Relaxed structures: CaSnCl4

In CaSnCl4, every Sn atom was replaced by Ge or Pb. Each began in the structure of CaSnCl4, and the atoms and the lattice relaxed within its symmetry.

CaSnCl4 (C2/m), relaxed in LDA (SIESTA):
{"group": "C2/m", "cell": {"a": 12.959, "b": 4.049, "c": 7.139, "beta": 122.57}, "sites": [["Ca", "2a", 0, 0, 0], ["Cl", "4i", 0.1287, 0.5, 0.2827], ["Cl", "4i", 0.1329, 0, 0.8129], ["Sn", "2d", 0, 0.5, 0.5]]}

CaGeCl4 (C2/m), unstable to distortion according to a learned potential, relaxed in rev-vdW-DF2 (VASP):
{"group": "C2/m", "cell": {"a": 13.44, "b": 3.986, "c": 6.919, "beta": 120.9}, "sites": [["Ca", "2a", 0, 0, 0], ["Cl", "4i", 0.1242, 0.5, 0.2957], ["Cl", "4i", 0.1253, 0, 0.7882], ["Ge", "2d", 0, 0.5, 0.5]]}

CaGeCl4 (C2/m), unstable to distortion according to a learned potential, relaxed in LDA (SIESTA):
{"group": "C2/m", "cell": {"a": 12.971, "b": 3.904, "c": 6.787, "beta": 121.43}, "sites": [["Ca", "2a", 0, 0, 0], ["Cl", "4i", 0.1279, 0.5, 0.2991], ["Cl", "4i", 0.1296, 0, 0.7928], ["Ge", "2d", 0, 0.5, 0.5]]}

CaPbCl4 (C2/m), relaxed in rev-vdW-DF2 (VASP):
{"group": "C2/m", "cell": {"a": 13.504, "b": 4.178, "c": 7.345, "beta": 122.33}, "sites": [["Ca", "2a", 0, 0, 0], ["Cl", "4i", 0.1252, 0.5, 0.2762], ["Cl", "4i", 0.1289, 0, 0.8127], ["Pb", "2d", 0, 0.5, 0.5]]}

CaPbCl4 (C2/m), relaxed in LDA (SIESTA):
{"group": "C2/m", "cell": {"a": 12.98, "b": 4.093, "c": 7.212, "beta": 122.85}, "sites": [["Ca", "2a", 0, 0, 0], ["Cl", "4i", 0.1293, 0.5, 0.2787], ["Cl", "4i", 0.1339, 0, 0.8182], ["Pb", "2d", 0, 0.5, 0.5]]}

CaGeCl4 (C2/m), held on the lattice of CaSnCl4, relaxed in r2SCAN+rVV10 (VASP):
{"group": "C2/m", "cell": {"a": 13.429, "b": 4.131, "c": 7.264, "beta": 122.06}, "sites": [["Ca", "2a", 0, 0, 0], ["Cl", "4i", 0.1172, 0.5, 0.2901], ["Cl", "4i", 0.1189, 0, 0.7783], ["Ge", "2d", 0, 0.5, 0.5]]}

CaGeCl4 (C2/m), held on the lattice of CaSnCl4, relaxed in rev-vdW-DF2 (VASP):
{"group": "C2/m", "cell": {"a": 13.476, "b": 4.138, "c": 7.268, "beta": 122.05}, "sites": [["Ca", "2a", 0, 0, 0], ["Cl", "4i", 0.1178, 0.5, 0.2892], ["Cl", "4i", 0.1196, 0, 0.781], ["Ge", "2d", 0, 0.5, 0.5]]}

CaGeCl4 (C2/m), held on the lattice of CaSnCl4, relaxed in LDA (SIESTA):
{"group": "C2/m", "cell": {"a": 12.964, "b": 4.05, "c": 7.14, "beta": 122.61}, "sites": [["Ca", "2a", 0, 0, 0], ["Cl", "4i", 0.1213, 0.5, 0.2924], ["Cl", "4i", 0.1238, 0, 0.785], ["Ge", "2d", 0, 0.5, 0.5]]}
